Relaxed structures from a DFT study of one He atom in hydrogenated amorphous silicon carbonitride (SiCN:H) with 39% H (modelled as Si36N22C28H54)

They can include metastable forms, forms that only their symmetry keeps from distorting, and reference structures, such as a clean host or a free molecule. Many lattices were held, and may come from another functional. Learned potentials proposed many of the starting structures, and made any amorphous part.

A cell of the film with one added He (28 C, 54 H, 1 He, 22 N and 36 Si atoms), relaxed in r2SCAN+rVV10:
141
Lattice="11.5693 0.2679 -0.4327 0.2692 11.4984 0.0281 -0.4302 0.0328 11.6362" pbc="T T T"
C 7.865 11.1 0.099
Si 8.809 1.017 0.299
H 8.265 3.432 0.266
C 5.362 6.923 0.313
N 4.95 3.017 0.379
H 0.388 3.489 0.551
H 0.473 5.389 0.583
H 11.409 8.488 0.708
H 3.556 9.769 0.69
C 0.176 2.445 0.764
Si 3.404 3.706 0.933
C 8.007 2.627 0.973
H 11.011 2.736 1.133
Si 3.664 6.816 1.067
H 6.134 6.848 1.087
C 0.722 8.87 1.114
H 4.775 10.85 1.065
C 5.043 0.285 1.225
Si 1.757 1.537 1.176
Si 0.341 10.7 1.182
C 10.161 0.323 1.54
Si 6.267 3.111 1.542
Si 6.97 11.053 1.801
N 1.777 11.447 1.831
H 10.702 1.217 1.879
H 8.574 2.879 1.888
H 6.422 4.543 1.919
C 3.351 5.223 1.952
C 2.894 2.433 2.259
H 4.053 8.941 2.297
H 11.552 6.887 2.41
C 3.457 8.039 2.483
Si 4.303 1.273 2.593
H 4.268 5.072 2.55
Si 1.644 8.457 2.697
N 6.267 9.803 2.837
N 7.78 0.389 2.95
N 5.711 2.239 2.963
H 6.857 9.012 3.1
Si 9.675 11.284 3.213
H 9.622 9.796 3.281
Si 2.105 5.488 3.42
C 0.899 6.902 3.369
Si 2.107 11.339 3.51
H 5.619 6.76 3.656
N 1.451 9.784 3.809
Si 2.075 2.663 3.897
N 1.128 4.114 3.9
C 3.91 11.594 3.926
Si 6.864 1.45 3.983
Si 4.286 7.326 4.032
N 1.028 1.268 4.127
Si 5.331 10.386 4.234
H 7.311 3.627 4.26
H 0.626 7.033 4.426
N 7.715 2.773 4.646
N 3.325 5.92 4.641
H 10.753 5.721 4.676
H 1.159 9.501 4.732
N 10.53 11.728 4.781
Si 11.365 1.584 4.891
N 10.488 3.087 4.906
H 5.436 4.417 4.97
C 5.901 0.387 5.154
Si -0.03 4.217 5.237
H 9.536 8.644 5.245
C 4.735 8.807 5.162
C 3.216 2.777 5.433
Si 4.153 1.069 5.458
Si 4.051 4.538 5.494
H 8.557 5.591 5.541
Si 8.947 3.133 5.782
H 3.856 9.104 5.754
H 5.499 8.468 5.88
H 8.338 9.761 5.92
H 6.504 0.227 6.056
C 9.33 9.321 6.08
H 1.528 10.14 6.223
Si 10.652 10.631 6.221
H 0.792 8.518 6.309
C 8.652 4.879 6.368
N 0.927 4.209 6.684
N 0.729 1.445 6.791
H 1.481 5.057 6.817
C 0.79 9.524 6.756
N 3.808 0.29 6.947
Si 1.896 2.777 6.867
H 7.712 4.904 6.935
H 9.453 5.234 7.027
H 9.294 8.72 6.995
H 4.511 10.866 7.008
N 8.519 2.096 7.165
N 4.054 4.943 7.173
H 7.554 2.432 7.304
H 4.163 5.917 7.438
C 10.626 11.502 7.909
H 5.49 2.906 7.966
H 7.18 10.999 7.954
Si 0.326 0.84 8.345
H 2.883 8.646 8.304
Si 8.804 0.924 8.411
Si 4.309 3.731 8.379
Si 1.664 9.505 8.405
Si 3.29 0.781 8.496
C 2.808 2.616 8.479
H 0.713 6.06 8.714
N 7.749 11.331 8.728
H 11.217 5.01 8.796
C 2.047 11.265 8.89
H 10.851 6.704 9.231
H 9.272 8.621 9.173
H 5.571 1.116 9.32
Si 10.903 10.355 9.434
N 0.181 2.168 9.523
C 0.082 5.701 9.532
H 4.639 4.404 9.652
N 0.616 8.887 9.673
C 4.665 0.704 9.771
H 6.655 9.276 9.856
Si 1.777 2.696 10.049
He 7.935 5.974 10.049
C 9.401 9.367 9.973
H 5.163 11.144 9.998
H 8.51 2.66 10.077
Si 7.771 10.234 10.111
C 8.989 1.672 10.168
Si 10.79 1.835 10.435
H 3.572 9.461 10.636
Si 1.903 11.267 10.72
H 9.665 8.802 10.873
N 1.994 4.074 11.112
Si 1.041 5.532 11.106
C 0.04 11.291 11.084
H 5.083 6.141 11.23
Si 1.363 8.52 11.235
C 2.305 1.379 11.254
C 2.752 9.728 11.313
H 6.609 11.684 11.26
Si 4.142 1.4 11.432
N 1.997 6.931 11.442
H 5.069 7.907 11.425

A cell of the film with one added He (28 C, 54 H, 1 He, 22 N and 36 Si atoms), relaxed in r2SCAN+rVV10:
141
Lattice="11.5693 0.2679 -0.4327 0.2692 11.4984 0.0281 -0.4302 0.0328 11.6362" pbc="T T T"
C 7.864 11.103 0.099
Si 8.809 1.018 0.3
H 8.266 3.432 0.269
C 5.361 6.931 0.311
N 4.951 3.017 0.379
H 0.388 3.49 0.553
H 0.471 5.391 0.579
H 11.407 8.491 0.711
H 3.555 9.77 0.69
C 0.176 2.445 0.764
Si 3.405 3.706 0.934
C 8.007 2.628 0.976
H 11.01 2.735 1.134
Si 3.664 6.817 1.067
H 6.135 6.856 1.082
C 0.722 8.871 1.115
H 4.774 10.85 1.065
C 5.042 0.284 1.225
Si 1.757 1.537 1.177
Si 0.341 10.701 1.182
C 10.16 0.323 1.54
Si 6.266 3.109 1.544
Si 6.969 11.053 1.801
N 1.777 11.447 1.831
H 10.702 1.217 1.88
H 8.573 2.877 1.893
H 6.419 4.542 1.923
C 3.352 5.223 1.952
C 2.895 2.433 2.259
He 8.793 6.594 2.291
H 4.053 8.941 2.297
H 11.556 6.885 2.405
C 3.457 8.039 2.483
Si 4.302 1.272 2.593
H 4.269 5.072 2.55
Si 1.644 8.457 2.698
N 6.266 9.803 2.836
N 7.779 0.388 2.95
N 5.71 2.239 2.965
H 6.847 9.005 3.095
Si 9.674 11.281 3.212
H 9.623 9.792 3.276
Si 2.106 5.488 3.42
C 0.901 6.901 3.368
Si 2.108 11.338 3.51
H 5.62 6.762 3.656
N 1.451 9.783 3.81
Si 2.076 2.662 3.897
N 1.129 4.114 3.899
C 3.91 11.593 3.927
Si 6.864 1.449 3.983
Si 4.286 7.325 4.032
N 1.029 1.267 4.127
Si 5.331 10.385 4.234
H 7.314 3.625 4.258
H 0.623 7.031 4.424
N 7.715 2.771 4.647
N 3.327 5.918 4.641
H 10.752 5.721 4.673
H 1.156 9.501 4.732
N 10.53 11.726 4.78
Si 11.365 1.582 4.89
N 10.488 3.085 4.904
H 5.437 4.415 4.971
C 5.901 0.385 5.154
Si -0.031 4.215 5.234
C 4.735 8.806 5.163
H 9.541 8.636 5.252
C 3.216 2.776 5.433
Si 4.153 1.068 5.458
Si 4.052 4.537 5.495
H 8.558 5.591 5.539
Si 8.948 3.132 5.781
H 3.857 9.104 5.755
H 5.5 8.467 5.88
H 8.339 9.757 5.912
H 6.504 0.225 6.057
C 9.33 9.319 6.081
H 1.527 10.138 6.224
Si 10.651 10.63 6.221
H 0.79 8.517 6.311
C 8.656 4.878 6.366
N 0.925 4.208 6.681
N 0.728 1.444 6.791
H 1.481 5.056 6.812
C 0.789 9.522 6.757
N 3.807 0.29 6.948
Si 1.894 2.777 6.866
H 7.72 4.905 6.938
H 9.46 5.231 7.022
H 9.288 8.724 7
H 4.511 10.866 7.009
N 8.52 2.099 7.167
N 4.055 4.942 7.173
H 7.557 2.437 7.308
H 4.168 5.916 7.437
C 10.625 11.502 7.91
H 5.489 2.906 7.969
H 7.182 10.999 7.952
Si 0.324 0.84 8.346
H 2.883 8.647 8.306
Si 8.803 0.924 8.412
Si 4.307 3.731 8.381
Si 1.663 9.505 8.406
Si 3.288 0.781 8.496
C 2.806 2.617 8.479
H 0.728 6.063 8.711
N 7.749 11.332 8.728
H 11.23 5.009 8.786
C 2.045 11.266 8.89
H 10.857 6.699 9.222
H 9.27 8.615 9.184
H 5.569 1.116 9.32
Si 10.901 10.355 9.436
N 0.179 2.169 9.523
C 0.092 5.7 9.524
H 4.636 4.404 9.653
N 0.614 8.887 9.674
C 4.663 0.704 9.771
H 6.651 9.28 9.855
Si 1.776 2.696 10.049
C 9.399 9.368 9.977
H 5.161 11.144 9.998
H 8.508 2.661 10.076
Si 7.769 10.235 10.112
C 8.988 1.674 10.169
Si 10.789 1.836 10.436
H 3.57 9.462 10.636
Si 1.902 11.267 10.72
H 9.661 8.809 10.881
N 1.993 4.074 11.114
Si 1.042 5.532 11.104
C 0.039 11.292 11.085
H 6.34 0.19 11.232
H 5.087 6.158 11.22
Si 1.362 8.52 11.235
C 2.304 1.38 11.254
C 2.751 9.729 11.313
Si 4.141 1.4 11.432
N 1.997 6.931 11.442
H 5.063 7.92 11.43

A cell of the film with one added He (28 C, 54 H, 1 He, 22 N and 36 Si atoms), relaxed in r2SCAN+rVV10:
141
Lattice="11.5693 0.2679 -0.4327 0.2692 11.4984 0.0281 -0.4302 0.0328 11.6362" pbc="T T T"
He 9.046 6.099 -0.119
C 7.864 11.099 0.098
Si 8.808 1.015 0.296
H 8.261 3.426 0.262
C 5.369 6.924 0.316
N 4.951 3.017 0.378
H 0.389 3.49 0.547
H 0.49 5.391 0.606
H 11.409 8.489 0.706
H 3.557 9.769 0.688
C 0.175 2.445 0.761
Si 3.405 3.706 0.933
C 8.006 2.624 0.972
H 11.008 2.739 1.13
Si 3.667 6.818 1.066
H 6.138 6.852 1.093
C 0.724 8.87 1.112
H 4.774 10.851 1.063
C 5.042 0.285 1.224
Si 1.756 1.538 1.175
Si 0.343 10.7 1.18
C 10.161 0.322 1.538
Si 6.267 3.109 1.542
Si 6.969 11.053 1.8
N 1.778 11.448 1.829
H 10.701 1.217 1.875
H 8.575 2.876 1.886
H 6.424 4.541 1.921
C 3.352 5.224 1.951
C 2.894 2.433 2.258
H 4.053 8.942 2.296
H 11.551 6.888 2.411
H 4.269 5.073 2.55
C 3.458 8.04 2.482
Si 4.302 1.273 2.592
Si 1.645 8.457 2.696
N 6.267 9.804 2.836
N 7.779 0.389 2.949
N 5.71 2.239 2.963
H 6.856 9.012 3.1
Si 9.675 11.283 3.211
H 9.622 9.795 3.279
Si 2.105 5.489 3.418
C 0.9 6.903 3.369
Si 2.107 11.34 3.508
H 5.62 6.761 3.657
N 1.451 9.784 3.807
Si 2.075 2.664 3.896
N 1.129 4.115 3.899
C 3.91 11.594 3.925
Si 6.864 1.45 3.982
Si 4.286 7.326 4.031
N 1.028 1.268 4.125
Si 5.331 10.387 4.234
H 7.31 3.627 4.26
H 0.628 7.034 4.427
N 7.715 2.773 4.644
N 3.325 5.92 4.64
H 10.754 5.722 4.673
H 1.16 9.502 4.73
N 10.53 11.728 4.779
Si 11.365 1.584 4.888
N 10.489 3.087 4.904
H 5.436 4.417 4.968
C 5.901 0.387 5.154
Si -0.031 4.217 5.236
H 9.54 8.642 5.243
C 4.735 8.807 5.162
C 3.216 2.778 5.432
Si 4.153 1.069 5.456
Si 4.051 4.538 5.493
H 8.566 5.593 5.544
Si 8.947 3.132 5.781
H 3.856 9.105 5.753
H 5.499 8.469 5.88
H 8.34 9.757 5.918
H 6.504 0.227 6.056
C 9.333 9.319 6.078
H 1.529 10.145 6.222
Si 10.653 10.631 6.219
H 0.795 8.522 6.303
C 8.657 4.877 6.369
N 0.926 4.21 6.683
N 0.729 1.445 6.789
H 1.482 5.058 6.814
C 0.791 9.526 6.753
N 3.808 0.291 6.946
Si 1.895 2.778 6.866
H 7.719 4.905 6.938
H 9.46 5.224 7.03
H 9.298 8.719 6.993
H 4.511 10.867 7.007
N 8.518 2.095 7.164
N 4.056 4.943 7.172
H 7.554 2.431 7.303
H 4.165 5.917 7.437
C 10.626 11.501 7.908
H 5.491 2.909 7.971
H 7.182 10.996 7.951
Si 0.325 0.84 8.344
H 2.883 8.647 8.302
Si 8.803 0.922 8.409
Si 4.308 3.733 8.38
Si 1.664 9.506 8.403
Si 3.289 0.782 8.495
C 2.807 2.617 8.478
H 0.685 6.042 8.722
N 7.749 11.329 8.726
H 11.185 5.007 8.833
C 2.046 11.266 8.888
H 9.273 8.613 9.184
H 5.571 1.115 9.319
H 10.839 6.707 9.258
Si 10.903 10.354 9.433
N 0.179 2.169 9.521
C 0.063 5.697 9.553
H 4.633 4.408 9.652
N 0.616 8.887 9.671
C 4.664 0.705 9.77
H 6.652 9.277 9.852
Si 1.776 2.697 10.047
C 9.401 9.367 9.976
H 5.161 11.145 9.997
H 8.508 2.658 10.074
Si 7.77 10.233 10.11
C 8.988 1.671 10.166
Si 10.789 1.835 10.434
H 3.572 9.463 10.633
Si 1.903 11.268 10.718
H 9.663 8.812 10.883
N 1.995 4.074 11.112
Si 1.043 5.532 11.115
C 0.04 11.291 11.083
H 5.095 6.145 11.233
Si 1.365 8.52 11.232
C 2.305 1.381 11.252
C 2.753 9.729 11.311
H 6.608 11.683 11.258
Si 4.142 1.401 11.431
N 2.003 6.932 11.438
H 5.078 7.909 11.429

A cell of the film with one added He (28 C, 54 H, 1 He, 22 N and 36 Si atoms), relaxed in r2SCAN+rVV10:
141
Lattice="11.5693 0.2679 -0.4327 0.2692 11.4984 0.0281 -0.4302 0.0328 11.6362" pbc="T T T"
C 7.866 11.096 0.1
Si 8.808 1.013 0.3
H 8.262 3.426 0.267
C 5.366 6.919 0.318
N 4.952 3.014 0.382
H 0.39 3.487 0.555
H 0.475 5.389 0.579
H 11.412 8.484 0.711
H 3.555 9.767 0.692
C 0.178 2.443 0.766
Si 3.406 3.704 0.936
C 8.005 2.622 0.975
H 11.013 2.732 1.137
Si 3.666 6.814 1.069
H 6.135 6.847 1.095
C 0.725 8.867 1.116
H 4.776 10.847 1.066
C 5.044 0.282 1.227
Si 1.759 1.534 1.179
Si 0.343 10.697 1.184
C 10.161 0.32 1.541
Si 6.267 3.107 1.546
Si 6.971 11.05 1.803
N 1.778 11.445 1.833
H 10.703 1.214 1.878
H 8.574 2.872 1.889
H 6.422 4.538 1.924
C 3.352 5.221 1.954
He 9.401 5.487 1.987
C 2.896 2.43 2.261
H 4.059 8.938 2.298
H 11.558 6.886 2.41
C 3.461 8.037 2.484
Si 4.303 1.27 2.595
H 4.27 5.07 2.551
Si 1.648 8.455 2.7
N 6.27 9.8 2.839
N 7.781 0.386 2.951
N 5.711 2.235 2.967
H 6.862 9.011 3.103
Si 9.676 11.283 3.215
H 9.626 9.796 3.286
Si 2.108 5.487 3.423
C 0.904 6.901 3.372
Si 2.108 11.337 3.512
H 5.624 6.757 3.657
N 1.452 9.781 3.811
Si 2.077 2.661 3.9
N 1.131 4.113 3.903
C 3.911 11.59 3.929
Si 6.865 1.446 3.986
Si 4.29 7.322 4.033
N 1.03 1.266 4.129
Si 5.333 10.383 4.236
H 7.309 3.622 4.265
H 0.628 7.031 4.428
N 7.717 2.769 4.646
N 3.33 5.916 4.643
H 10.759 5.723 4.683
H 1.165 9.497 4.735
N 10.53 11.729 4.783
Si 11.366 1.583 4.893
N 10.49 3.087 4.909
H 5.439 4.412 4.973
C 5.903 0.383 5.157
Si -0.028 4.216 5.241
H 9.537 8.642 5.247
C 4.739 8.803 5.164
C 3.219 2.774 5.435
Si 4.155 1.065 5.46
Si 4.055 4.534 5.496
H 8.558 5.589 5.533
Si 8.948 3.132 5.783
H 3.86 9.099 5.757
H 5.503 8.465 5.881
H 8.338 9.761 5.917
H 6.505 0.222 6.059
C 9.329 9.321 6.08
H 1.527 10.138 6.225
Si 10.652 10.631 6.222
H 0.79 8.516 6.311
C 8.648 4.879 6.363
N 0.931 4.207 6.685
N 0.73 1.443 6.793
H 1.486 5.054 6.82
C 0.789 9.521 6.758
N 3.807 0.287 6.949
Si 1.898 2.774 6.869
H 7.706 4.905 6.926
H 9.445 5.235 7.026
H 9.29 8.723 6.997
H 4.502 10.859 7.007
N 8.522 2.101 7.171
N 4.06 4.939 7.176
H 7.559 2.439 7.313
H 4.168 5.913 7.44
C 10.627 11.501 7.911
H 5.491 2.9 7.963
H 7.179 11.004 7.955
Si 0.327 0.838 8.347
H 2.883 8.644 8.304
Si 8.806 0.924 8.414
Si 4.312 3.726 8.381
Si 1.663 9.503 8.406
Si 3.291 0.778 8.498
C 2.809 2.613 8.481
H 0.73 6.073 8.715
N 7.75 11.332 8.729
H 11.244 5.006 8.778
C 2.047 11.263 8.892
H 10.854 6.69 9.223
H 9.271 8.615 9.178
H 5.571 1.113 9.323
Si 10.903 10.353 9.436
N 0.182 2.166 9.525
C 0.096 5.699 9.524
H 4.646 4.395 9.654
N 0.616 8.885 9.674
C 4.665 0.702 9.773
H 6.653 9.278 9.852
C 9.401 9.366 9.975
H 5.163 11.141 10
Si 1.779 2.693 10.051
H 8.511 2.659 10.08
Si 7.77 10.233 10.111
C 8.99 1.671 10.171
Si 10.791 1.833 10.438
H 3.574 9.46 10.639
Si 1.904 11.265 10.722
H 9.661 8.801 10.876
N 1.997 4.072 11.114
Si 1.046 5.53 11.104
C 0.041 11.288 11.087
H 5.096 6.139 11.237
Si 1.365 8.518 11.236
C 2.306 1.377 11.256
C 2.753 9.727 11.315
H 6.609 11.68 11.262
Si 4.143 1.397 11.434
N 2.002 6.929 11.441
H 5.078 7.902 11.429

A cell of the film with one added He (28 C, 54 H, 1 He, 22 N and 36 Si atoms), relaxed in r2SCAN+rVV10:
141
Lattice="11.5693 0.2679 -0.4327 0.2692 11.4984 0.0281 -0.4302 0.0328 11.6362" pbc="T T T"
C 7.87 11.111 0.078
H 8.268 3.44 0.249
Si 8.814 1.026 0.28
C 5.367 6.925 0.29
N 4.956 3.019 0.358
H 0.397 3.494 0.532
H 0.475 5.393 0.551
C 0.182 2.45 0.744
H 11.411 8.493 0.687
H 3.557 9.773 0.668
Si 3.409 3.709 0.912
C 8.011 2.634 0.956
Si 3.668 6.82 1.044
H 4.779 10.852 1.043
H 11.016 2.741 1.113
H 6.138 6.855 1.063
C 0.726 8.874 1.093
C 5.046 0.287 1.203
Si 1.762 1.54 1.156
Si 0.345 10.704 1.161
C 10.166 0.329 1.52
Si 6.27 3.114 1.523
Si 6.974 11.058 1.779
N 1.782 11.45 1.809
H 10.709 1.221 1.859
H 8.577 2.885 1.872
H 6.421 4.546 1.903
C 3.355 5.227 1.929
C 2.9 2.436 2.238
H 4.058 8.944 2.274
H 11.558 6.888 2.385
H 4.273 5.078 2.526
C 3.461 8.043 2.46
Si 4.307 1.275 2.571
Si 1.648 8.46 2.675
N 6.273 9.806 2.814
N 7.784 0.392 2.929
N 5.714 2.24 2.943
H 6.867 9.019 3.081
Si 9.679 11.288 3.192
C 0.905 6.904 3.346
H 9.628 9.8 3.259
Si 2.11 5.491 3.397
Si 2.111 11.341 3.489
H 5.624 6.761 3.631
N 1.455 9.786 3.788
Si 2.08 2.666 3.875
N 1.134 4.117 3.877
C 3.914 11.595 3.905
Si 6.868 1.452 3.963
Si 4.291 7.327 4.008
N 1.033 1.27 4.106
H 7.308 3.627 4.244
Si 5.337 10.388 4.212
H 0.629 7.035 4.402
N 7.719 2.775 4.624
N 3.331 5.922 4.619
H 10.76 5.726 4.652
H 1.166 9.502 4.711
N 10.532 11.733 4.76
Si 11.369 1.588 4.868
N 10.493 3.091 4.881
H 5.44 4.419 4.946
C 5.905 0.388 5.134
C 4.743 8.807 5.139
Si -0.025 4.22 5.213
H 9.521 8.658 5.222
Si 4.157 1.07 5.436
C 3.221 2.779 5.411
Si 4.056 4.54 5.472
H 8.563 5.596 5.498
H 3.867 9.102 5.736
Si 8.952 3.14 5.757
H 5.511 8.467 5.853
H 8.333 9.776 5.912
H 6.508 0.228 6.036
C 9.325 9.332 6.062
H 1.525 10.142 6.201
Si 10.652 10.637 6.2
C 8.652 4.889 6.33
H 0.787 8.521 6.289
N 0.933 4.213 6.659
C 0.787 9.526 6.735
N 0.731 1.449 6.769
Si 1.9 2.78 6.844
H 1.487 5.061 6.792
N 3.808 0.291 6.925
H 7.709 4.915 6.889
H 9.446 5.247 6.995
H 9.293 8.727 6.975
H 4.503 10.863 6.983
N 8.529 2.116 7.151
N 4.063 4.944 7.151
H 7.569 2.462 7.299
H 4.174 5.918 7.417
H 5.492 2.902 7.934
H 7.18 11.02 7.933
C 10.628 11.51 7.888
Si 0.328 0.845 8.324
H 2.882 8.648 8.281
Si 8.809 0.937 8.392
Si 4.316 3.729 8.355
Si 1.663 9.509 8.383
Si 3.292 0.783 8.474
C 2.811 2.619 8.457
H 11.25 5.013 8.748
H 0.738 6.08 8.689
N 7.751 11.348 8.707
He 6.709 6.667 8.77
C 2.048 11.269 8.868
H 10.86 6.696 9.195
H 9.267 8.628 9.153
H 5.573 1.119 9.298
Si 10.903 10.361 9.413
N 0.185 2.173 9.502
C 0.102 5.705 9.496
H 4.654 4.396 9.628
C 4.667 0.708 9.749
N 0.615 8.892 9.652
H 6.649 9.299 9.834
Si 1.782 2.699 10.027
C 9.398 9.376 9.95
H 5.165 11.148 9.976
C 8.994 1.683 10.15
H 8.516 2.671 10.059
Si 7.771 10.248 10.089
Si 10.795 1.841 10.415
H 3.574 9.466 10.614
Si 1.906 11.271 10.698
H 9.659 8.81 10.851
N 2.001 4.078 11.09
Si 1.048 5.536 11.078
C 0.043 11.296 11.063
H 6.345 0.198 11.213
C 2.309 1.383 11.232
H 5.092 6.142 11.21
Si 1.365 8.525 11.213
C 2.754 9.732 11.29
Si 4.146 1.403 11.41
N 2.002 6.936 11.418
H 5.076 7.906 11.396

A cell of the film with one added He (28 C, 54 H, 1 He, 22 N and 36 Si atoms), relaxed in r2SCAN+rVV10:
141
Lattice="11.5693 0.2679 -0.4327 0.2692 11.4984 0.0281 -0.4302 0.0328 11.6362" pbc="T T T"
H 5.495 7.88 -0.179
C 7.854 11.103 0.124
Si 8.797 1.019 0.324
H 8.254 3.433 0.294
C 5.353 6.927 0.34
N 4.941 3.018 0.404
H 0.379 3.492 0.577
H 0.459 5.393 0.597
H 11.398 8.491 0.732
H 3.542 9.772 0.714
C 0.166 2.448 0.789
C 7.996 2.628 1.001
Si 3.395 3.708 0.958
Si 3.653 6.819 1.091
H 6.121 6.848 1.116
C 0.712 8.872 1.138
H 4.763 10.85 1.089
C 5.031 0.285 1.25
Si 1.747 1.539 1.201
H 11.001 2.739 1.159
Si 0.33 10.702 1.206
C 10.149 0.324 1.564
Si 6.256 3.112 1.569
Si 6.959 11.054 1.826
H 10.691 1.219 1.902
H 8.562 2.876 1.917
H 6.41 4.543 1.949
N 1.766 11.449 1.855
C 3.341 5.225 1.976
C 2.884 2.434 2.284
He 8.756 6.939 2.324
H 4.044 8.942 2.321
H 11.546 6.887 2.427
C 3.447 8.041 2.507
Si 4.291 1.273 2.618
H 4.258 5.076 2.573
Si 1.634 8.459 2.721
N 6.257 9.803 2.862
N 7.769 0.389 2.975
N 5.699 2.239 2.989
H 6.848 9.014 3.126
Si 9.664 11.286 3.238
H 9.613 9.798 3.307
Si 2.096 5.49 3.443
C 0.891 6.903 3.391
Si 2.096 11.341 3.535
H 5.61 6.762 3.68
N 1.439 9.785 3.834
Si 2.065 2.665 3.921
N 1.119 4.116 3.923
Si 6.853 1.45 4.009
C 3.899 11.594 3.951
Si 4.276 7.327 4.056
N 1.017 1.269 4.151
H 7.297 3.626 4.287
Si 5.321 10.387 4.259
H 0.612 7.033 4.447
N 7.704 2.773 4.67
H 10.745 5.725 4.697
N 3.316 5.92 4.665
H 1.147 9.502 4.756
N 10.518 11.732 4.805
Si 11.354 1.587 4.914
N 10.478 3.09 4.928
H 5.426 4.418 4.994
C 5.89 0.387 5.18
C 4.726 8.807 5.187
Si -0.04 4.22 5.259
H 9.514 8.653 5.267
Si 4.141 1.07 5.482
C 3.206 2.778 5.457
Si 4.042 4.539 5.519
H 8.554 5.594 5.548
Si 8.937 3.138 5.804
H 3.848 9.103 5.78
H 5.492 8.468 5.903
H 8.321 9.774 5.944
H 6.492 0.226 6.082
C 9.311 9.33 6.104
H 1.512 10.142 6.247
Si 10.638 10.636 6.246
H 0.776 8.52 6.335
C 8.639 4.887 6.38
N 0.917 4.211 6.705
N 0.716 1.448 6.815
H 1.471 5.059 6.839
C 0.774 9.525 6.781
Si 1.885 2.779 6.89
H 7.695 4.916 6.938
N 3.794 0.291 6.971
H 9.434 5.242 7.045
H 9.271 8.727 7.017
H 4.492 10.864 7.031
N 8.511 2.109 7.195
N 4.047 4.944 7.198
H 7.548 2.448 7.337
H 4.157 5.917 7.463
C 10.614 11.507 7.934
H 5.477 2.902 7.983
H 7.168 11.01 7.978
H 2.869 8.65 8.327
Si 0.314 0.843 8.37
Si 8.793 0.931 8.437
Si 4.3 3.73 8.402
Si 1.65 9.508 8.429
Si 3.277 0.783 8.52
C 2.796 2.618 8.503
H 0.727 6.08 8.736
H 11.238 5.012 8.793
N 7.737 11.34 8.753
C 2.034 11.268 8.914
H 10.847 6.695 9.239
H 9.257 8.623 9.199
H 5.559 1.118 9.344
N 0.169 2.172 9.548
C 0.089 5.705 9.542
Si 10.89 10.359 9.459
H 4.636 4.397 9.675
N 0.602 8.89 9.698
C 4.652 0.707 9.795
H 6.639 9.286 9.875
C 9.387 9.372 9.996
H 5.15 11.146 10.021
Si 1.766 2.698 10.073
H 8.499 2.665 10.104
Si 7.757 10.24 10.134
C 8.978 1.678 10.195
Si 10.779 1.838 10.461
H 3.561 9.466 10.661
Si 1.891 11.27 10.744
H 9.649 8.807 10.896
N 1.985 4.077 11.137
Si 1.034 5.535 11.125
C 0.028 11.294 11.109
H 6.328 0.189 11.258
C 2.294 1.382 11.278
H 5.08 6.151 11.253
Si 1.352 8.523 11.258
C 2.741 9.732 11.336
Si 4.131 1.401 11.457
N 1.988 6.934 11.464
